Relaxed structures: R-3m Bi2Te3(0001) on R-3 Zn2SiO4(21-31)

8 cells of Bi2Te3(0001) on 1 of Zn2SiO4(21-31), with [1-210] along [1-10-1]; the film is strained by −0.2% and −4.9% in the plane and +3.2% along its normal. The learned potential PET-MAD placed the film on the substrate, for up to three pairs of terminations. DFT then relaxed up to 6 Å on each side of the interface, with the rest of the substrate held and the rest of the film rigid, and the same atoms of each slab alone.

The interface (48 Bi, 120 O, 30 Si, 72 Te and 60 Zn atoms), relaxed in r2SCAN+rVV10:
330
Lattice="8.6096 0 0 0.6978 14.738 0 0 0 64.8" pbc="T T F"
O 7.141 8.375 6.78
O 7.817 0.298 6.862
Zn 0.173 2.161 7.116
O 1.213 3.754 7.063
O 4.536 7.956 7.147
O 1.685 13.054 7.187
Zn 6.033 0.001 7.291
Zn 7.267 10.04 7.35
O 5.34 13.546 7.326
Zn 2.918 7.164 7.477
O 7.08 3.221 7.596
O 1.406 8.215 7.611
Zn 7.737 5.022 7.793
Si 5.985 7.808 7.766
Si 0.967 14.278 7.907
Zn 2.54 11.674 7.988
O 6.977 11.639 8.115
O 3.179 5.382 8.203
O 6.326 6.253 8.182
O 1.166 0.851 8.272
Si 1.848 4.433 8.393
Si 5.53 12.406 8.422
O 4.32 11.287 8.468
O 5.834 1.226 8.808
O 0.617 5.411 8.884
O 1.19 10.537 8.858
Si 6.517 2.674 9.033
Si 1.399 8.905 9.047
O 6.031 8.813 9.141
Zn 4.874 5.455 9.222
O 8.85 13.689 9.301
Zn 8.43 11.81 9.46
O 2.215 3.345 9.553
O 5.386 3.646 9.688
Zn 4.411 9.733 9.711
O 2.852 8.619 9.783
Zn 0.981 1.905 9.878
O 5.676 13.022 9.935
O 7.785 2.653 10.071
O 8.885 8.294 10.065
Zn 5.361 0.136 10.323
Zn 8.832 6.402 10.474
Zn 3.809 2.963 10.583
Zn 7.222 9.054 10.679
O 4.868 6.451 10.929
O 7.708 10.918 11.024
O 3.837 1.081 11.059
Zn 3.158 7.333 11.195
Zn 9.055 14.152 11.222
O 1.235 0.616 11.282
O 7.311 5.6 11.375
O 1.815 5.985 11.511
O 4.378 10.481 11.592
Zn 5.048 12.319 11.631
O 6.723 0.327 11.677
Zn 7.657 3.726 11.694
Si 2.686 0.438 11.994
Si 6.092 6.483 12.016
O 3.446 3.97 12.199
O 6.654 7.997 12.221
O 3.657 13.584 12.269
Si 7.938 11.569 12.509
O 9.205 12.607 12.456
O 0.8 3.728 12.603
Si 2.067 4.767 12.55
O 6.348 2.752 12.79
O 3.352 8.339 12.838
O 6.559 12.365 12.86
Si 3.913 9.853 13.044
Si 6.622 1.16 13.065
O 2.548 1.247 13.403
Zn 4.952 3.995 13.428
O 5.649 5.825 13.449
Zn 2.351 12.616 13.36
O 8.212 10.373 13.579
O 2.724 10.751 13.722
O 8.049 0.97 13.845
Zn 0.921 2.216 13.841
Zn 6.873 8.998 13.882
O 5.447 0.521 13.994
O 2.291 5.443 14.024
O 5.16 9.877 14.095
Zn 2.771 7.289 14.367
Zn 6.183 13.375 14.47
Zn 1.185 10.063 14.678
Zn 3.899 1.411 14.781
O 4.38 3.257 15.124
O 2.209 13.561 15.053
O 1.223 8.179 15.155
Zn 5.749 6.484 15.308
O 7.231 7.731 15.303
Zn 9.105 14.44 15.267
O 4.644 12.688 15.427
O 7.766 13.065 15.569
O 1.022 2.876 15.7
Zn 1.718 4.705 15.721
O 4.122 7.454 15.746
Zn 5.017 10.822 15.788
Si 8.658 7.54 16.083
Si 3.455 13.586 16.105
O 3.319 0.361 16.31
O 0.809 11.073 16.288
O 0.322 5.948 16.358
O 5.87 4.972 16.546
Si 4.603 3.934 16.599
Si 8.039 11.869 16.64
O 6.773 10.831 16.692
O 8.626 0.704 16.928
O 3.224 4.73 16.95
O 3.711 9.855 16.88
Si 0.578 2.217 17.133
Si 3.984 8.263 17.155
Zn 7.626 4.981 17.45
O 8.52 8.349 17.492
Zn 2.315 11.098 17.517
O 3.011 12.927 17.538
O 4.877 2.738 17.668
O 7.998 3.115 17.811
O 5.411 8.072 17.935
Zn 6.893 9.319 17.93
Zn 3.538 1.363 17.971
O 2.81 7.624 18.083
O 8.263 12.546 18.114
O 1.824 2.242 18.184
Zn 8.743 14.392 18.456
Zn 2.848 5.74 18.559
Zn 6.459 2.428 18.768
Zn 1.262 8.514 18.871
O 7.483 5.926 19.143
O 6.497 0.544 19.244
O 1.742 10.36 19.213
O 3.896 0.096 19.393
Zn 5.77 6.805 19.357
Zn 3.112 13.587 19.397
O 1.309 5.053 19.516
O 4.431 5.43 19.659
O 6.994 9.979 19.789
Zn 7.691 11.808 19.81
O 1.485 14.556 19.835
Zn 1.682 3.187 19.878
Si 8.729 5.95 20.194
Si 6.021 14.643 20.172
O 6.083 3.438 20.378
O 0.681 7.464 20.399
O 6.295 13.051 20.447
O 3.233 12.075 20.635
Si 4.704 4.234 20.729
Si 1.966 11.036 20.688
O 3.438 3.196 20.782
O 0.376 2.219 20.969
O 5.989 7.807 21.017
O 0.587 11.833 21.039
Si 0.652 0.631 21.235
Si 6.551 9.321 21.222
Zn 4.984 12.079 21.531
O 5.21 0.727 21.573
Zn 7.587 3.467 21.605
O 8.286 5.298 21.632
O 2.247 9.835 21.751
O 5.358 10.216 21.9
O 2.09 0.472 21.993
Zn 3.591 1.681 22.035
Zn 0.911 8.468 22.052
O 4.939 4.904 22.204
O 8.804 14.717 22.176
O 7.801 9.349 22.276
Zn 5.404 6.753 22.538
Zn 8.804 12.829 22.658
Zn 6.562 0.894 22.938
Zn 3.829 9.485 22.851
O 4.853 13.138 23.158
O 7.007 2.742 23.31
O 3.832 7.594 23.294
Zn 3.075 13.93 23.39
Zn 8.33 6.034 23.465
O 1.254 7.216 23.513
O 7.245 12.154 23.628
O 1.812 12.501 23.693
O 3.808 2.253 23.92
Zn 4.375 4.105 23.86
O 6.732 6.996 23.921
Zn 7.626 10.295 23.965
Si 6.073 13.113 24.24
Si 2.706 6.962 24.284
O 2.949 5.343 24.502
O 3.423 10.478 24.459
O 6.761 14.565 24.481
O 8.468 4.49 24.671
Si 7.241 3.392 24.796
Si 2.086 11.361 24.832
O 0.778 10.364 24.875
O 6.211 9.399 24.989
O 2.579 0.178 25.057
O 5.865 4.234 25.124
Zn 1.61 4.119 25.201
Si 6.564 7.819 25.332
Si 3.306 1.617 25.381
O 2.585 7.71 25.704
Zn 0.97 8.622 25.669
Zn 4.91 10.638 25.656
O 5.448 12.544 25.657
O 7.549 2.283 25.905
Zn 6.249 0.946 26.072
O 2.328 2.699 26.073
O 7.988 7.787 26.098
Zn 3.737 13.442 26.202
O 5.412 7.163 26.262
O 2.453 12.034 26.258
O 4.463 1.289 26.461
Zn 5.389 5.353 26.565
Te 4.995 3.509 28.501
Te 2.938 6.983 28.515
Te 0.977 10.58 28.503
Te 5.236 10.555 28.496
Te 7.646 14.364 28.53
Te 0.621 3.367 28.55
Te 7.33 6.983 28.658
Te 3.33 14.38 28.683
Bi 2.792 4.585 30.281
Bi 5.102 8.106 30.327
Bi 3.101 11.834 30.27
Bi 7.471 11.8 30.258
Bi 4.834 0.802 30.362
Bi 0.427 0.938 30.357
Bi 7.144 4.58 30.364
Bi 0.864 8.207 30.378
Te 0.985 13.097 32.336
Te 5.332 13.164 32.294
Te 2.64 2.046 32.427
Te 7.288 9.469 32.402
Te 6.947 2.044 32.454
Te 0.686 5.749 32.514
Te 4.966 5.754 32.489
Te 3.008 9.454 32.484
Bi 0.481 3.288 34.522
Bi 4.786 3.288 34.522
Bi 2.808 6.972 34.522
Bi 7.113 6.972 34.522
Bi 0.83 10.656 34.522
Bi 5.135 10.656 34.522
Bi 3.157 14.341 34.522
Bi 7.462 14.341 34.522
Te 0.336 0.826 36.3
Te 4.64 0.826 36.3
Te 2.663 4.51 36.3
Te 6.967 4.51 36.3
Te 0.684 8.195 36.3
Te 4.989 8.195 36.3
Te 3.011 11.879 36.3
Te 7.316 11.879 36.3
Te 2.651 2.078 39.416
Te 6.955 2.078 39.416
Te 0.673 5.763 39.416
Te 4.977 5.763 39.416
Te 2.999 9.447 39.416
Te 7.304 9.447 39.416
Te 1.022 13.132 39.416
Te 5.326 13.132 39.416
Bi 0.53 3.3 41.19
Bi 4.834 3.3 41.19
Bi 2.856 6.985 41.19
Bi 7.161 6.985 41.19
Bi 0.878 10.669 41.19
Bi 5.183 10.669 41.19
Bi 3.205 14.354 41.19
Bi 7.51 14.354 41.19
Te 0.386 0.837 43.287
Te 4.691 0.837 43.287
Te 2.713 4.522 43.287
Te 7.018 4.522 43.287
Te 0.735 8.206 43.287
Te 5.04 8.206 43.287
Te 3.062 11.891 43.287
Te 7.367 11.891 43.287
Bi 2.576 2.059 45.382
Bi 6.881 2.059 45.382
Bi 0.598 5.744 45.382
Bi 4.903 5.744 45.382
Bi 2.925 9.428 45.382
Bi 7.229 9.428 45.382
Bi 0.947 13.113 45.382
Bi 5.252 13.113 45.382
Te 0.452 3.282 47.16
Te 4.757 3.282 47.16
Te 2.779 6.967 47.16
Te 7.084 6.967 47.16
Te 0.801 10.651 47.16
Te 5.106 10.651 47.16
Te 3.128 14.336 47.16
Te 7.432 14.336 47.16
Te 0.44 0.85 50.277
Te 4.745 0.85 50.277
Te 2.767 4.535 50.277
Te 7.072 4.535 50.277
Te 0.789 8.219 50.277
Te 5.094 8.219 50.277
Te 3.116 11.904 50.277
Te 7.421 11.904 50.277
Bi 2.624 2.072 52.051
Bi 6.929 2.072 52.051
Bi 0.646 5.757 52.051
Bi 4.951 5.757 52.051
Bi 2.973 9.441 52.051
Bi 7.277 9.441 52.051
Bi 0.995 13.126 52.051
Bi 5.3 13.126 52.051
Te 0.474 3.291 54.137
Te 4.779 3.291 54.137
Te 2.801 6.976 54.137
Te 7.106 6.976 54.137
Te 0.823 10.66 54.137
Te 5.128 10.66 54.137
Te 3.15 14.345 54.137
Te 7.455 14.345 54.137
Bi 0.305 0.825 56.249
Bi 4.61 0.825 56.249
Bi 2.632 4.509 56.249
Bi 6.937 4.509 56.249
Bi 0.654 8.194 56.249
Bi 4.959 8.194 56.249
Bi 2.981 11.878 56.249
Bi 7.285 11.878 56.249
Te 2.471 2.048 58.013
Te 6.776 2.048 58.013
Te 0.493 5.733 58.013
Te 4.798 5.733 58.013
Te 2.82 9.417 58.013
Te 7.125 9.417 58.013
Te 0.842 13.102 58.013
Te 5.147 13.102 58.013

The strained slab of R-3m Bi2Te3(0001) alone (48 Bi and 72 Te atoms), relaxed in r2SCAN+rVV10:
120
Lattice="8.6096 0 0 0.6978 14.738 0 0 0 43.2" pbc="T T F"
Te 0.638 3.316 6.877
Te 4.942 3.315 6.879
Te 2.965 6.999 6.877
Te 7.273 6.998 6.879
Te 0.987 10.684 6.875
Te 5.293 10.681 6.877
Te 3.314 14.366 6.874
Te 7.619 14.367 6.876
Bi 0.487 0.85 8.639
Bi 4.787 0.85 8.638
Bi 2.809 4.537 8.64
Bi 7.115 4.536 8.64
Bi 0.832 8.222 8.638
Bi 5.138 8.219 8.64
Bi 3.159 11.905 8.638
Bi 7.465 11.905 8.64
Te 2.639 2.069 10.747
Te 6.946 2.066 10.748
Te 0.661 5.755 10.748
Te 4.965 5.753 10.748
Te 2.987 9.438 10.747
Te 7.294 9.437 10.748
Te 1.01 13.121 10.749
Te 5.315 13.122 10.748
Bi 0.483 3.283 12.835
Bi 4.788 3.283 12.835
Bi 2.81 6.967 12.835
Bi 7.115 6.967 12.835
Bi 0.832 10.652 12.835
Bi 5.137 10.652 12.835
Bi 3.159 14.336 12.835
Bi 7.464 14.336 12.835
Te 0.337 0.821 14.613
Te 4.642 0.821 14.613
Te 2.664 4.506 14.613
Te 6.969 4.506 14.613
Te 0.686 8.19 14.613
Te 4.991 8.19 14.613
Te 3.013 11.875 14.613
Te 7.318 11.875 14.613
Te 2.652 2.074 17.729
Te 6.957 2.074 17.729
Te 0.674 5.758 17.729
Te 4.979 5.758 17.729
Te 3.001 9.443 17.729
Te 7.306 9.443 17.729
Te 1.023 13.127 17.729
Te 5.328 13.127 17.729
Bi 0.531 3.296 19.503
Bi 4.836 3.296 19.503
Bi 2.858 6.98 19.503
Bi 7.163 6.98 19.503
Bi 0.88 10.665 19.503
Bi 5.185 10.665 19.503
Bi 3.207 14.349 19.503
Bi 7.512 14.349 19.503
Te 0.388 0.833 21.599
Te 4.693 0.833 21.599
Te 2.715 4.517 21.599
Te 7.02 4.517 21.599
Te 0.737 8.202 21.599
Te 5.042 8.202 21.599
Te 3.064 11.886 21.599
Te 7.368 11.886 21.599
Bi 2.578 2.055 23.695
Bi 6.882 2.055 23.695
Bi 0.599 5.739 23.695
Bi 4.904 5.739 23.695
Bi 2.926 9.424 23.695
Bi 7.231 9.424 23.695
Bi 0.949 13.108 23.695
Bi 5.253 13.108 23.695
Te 0.454 3.278 25.473
Te 4.758 3.278 25.473
Te 2.78 6.962 25.473
Te 7.085 6.962 25.473
Te 0.802 10.647 25.473
Te 5.107 10.647 25.473
Te 3.129 14.331 25.473
Te 7.434 14.331 25.473
Te 0.442 0.845 28.589
Te 4.747 0.845 28.589
Te 2.769 4.53 28.589
Te 7.073 4.53 28.589
Te 0.791 8.214 28.589
Te 5.095 8.214 28.589
Te 3.118 11.899 28.589
Te 7.422 11.899 28.589
Bi 2.626 2.067 30.363
Bi 6.93 2.067 30.363
Bi 0.648 5.752 30.363
Bi 4.952 5.752 30.363
Bi 2.974 9.436 30.363
Bi 7.279 9.436 30.363
Bi 0.996 13.121 30.363
Bi 5.301 13.121 30.363
Te 0.476 3.287 32.449
Te 4.781 3.287 32.449
Te 2.803 6.971 32.449
Te 7.108 6.971 32.449
Te 0.825 10.655 32.449
Te 5.13 10.655 32.449
Te 3.152 14.34 32.449
Te 7.457 14.34 32.449
Bi 0.307 0.82 34.562
Bi 4.611 0.82 34.562
Bi 2.633 4.505 34.562
Bi 6.938 4.505 34.562
Bi 0.655 8.189 34.562
Bi 4.96 8.189 34.562
Bi 2.982 11.874 34.562
Bi 7.287 11.874 34.562
Te 2.473 2.044 36.326
Te 6.777 2.044 36.326
Te 0.495 5.728 36.326
Te 4.8 5.728 36.326
Te 2.822 9.413 36.326
Te 7.126 9.413 36.326
Te 0.844 13.097 36.326
Te 5.148 13.097 36.326
